Relaxed structures: Im-3m Na(110) on R3m GeTe(11-20)

2 cells of Na(110) on 1 of GeTe(11-20), with [001] along [1-10-1]; the film is strained by +4.9% and −0.2% in the plane and −2.1% along its normal. The learned potential PET-MAD placed the film on the substrate, for up to three pairs of terminations. DFT then relaxed up to 6 Å on each side of the interface, with the rest of the substrate held and the rest of the film rigid, and the same atoms of each slab alone.

The interface (11 Ge, 8 Na and 11 Te atoms), relaxed in r2SCAN+rVV10:
30
Lattice="4.3195 0 0 0.281 6.0019 0 0 0 46.08" pbc="T T F"
Te 4.105 2.761 7.034
Ge 4.02 0.068 7.304
Ge 2.08 2.937 8.915
Te 2.084 5.783 9.108
Te 4.142 2.795 11.301
Ge 4.233 0.078 11.38
Ge 2.281 2.988 13.364
Te 2.133 5.795 13.364
Te 4.152 2.794 15.453
Ge 4.582 5.989 15.453
Ge 2.281 2.988 17.541
Te 2.133 5.795 17.541
Te 4.152 2.794 19.629
Ge 4.582 5.989 19.629
Ge 2.281 2.988 21.718
Te 2.133 5.795 21.718
Te 4.154 2.771 23.787
Ge 4.56 5.984 23.773
Ge 2.192 2.916 25.862
Te 2.153 5.745 25.923
Te 4.116 2.673 27.913
Ge 4.509 5.976 27.854
Na 2.03 4.248 29.631
Na 3.938 1.136 30.634
Na 4.097 4.071 33.128
Na 1.778 1.062 33.494
Na 3.936 1.006 36.368
Na 1.917 4.007 36.368
Na 1.777 1.01 39.261
Na 4.077 4.011 39.261

The slab of R3m GeTe(11-20) alone (11 Ge and 11 Te atoms), relaxed in r2SCAN+rVV10:
22
Lattice="4.3195 0 0 0.281 6.0019 0 0 0 34.56" pbc="T T F"
Te 4.105 2.761 6.769
Ge 4.02 0.068 7.039
Ge 2.08 2.937 8.65
Te 2.084 5.783 8.843
Te 4.142 2.795 11.036
Ge 4.233 0.078 11.115
Ge 2.281 2.988 13.1
Te 2.133 5.795 13.1
Te 4.152 2.794 15.188
Ge 4.582 5.989 15.188
Ge 2.281 2.988 17.276
Te 2.133 5.795 17.276
Te 4.152 2.794 19.365
Ge 4.582 5.989 19.365
Ge 2.281 2.988 21.453
Te 2.133 5.795 21.453
Ge 4.209 0.072 23.432
Te 4.106 2.779 23.557
Te 2.061 5.782 25.677
Ge 2.06 2.925 25.834
Ge 3.996 0.092 27.494
Te 4.067 2.736 27.728

The strained slab of Im-3m Na(110) alone (8 Na atoms), relaxed in r2SCAN+rVV10:
8
Lattice="4.3195 0 0 0.281 6.0019 0 0 0 22.4" pbc="T T F"
Na 3.902 0.967 6.885
Na 1.885 3.965 6.884
Na 1.744 0.99 9.723
Na 4.043 3.987 9.722
Na 3.906 0.975 12.623
Na 1.887 3.976 12.623
Na 1.746 0.979 15.516
Na 4.046 3.98 15.516
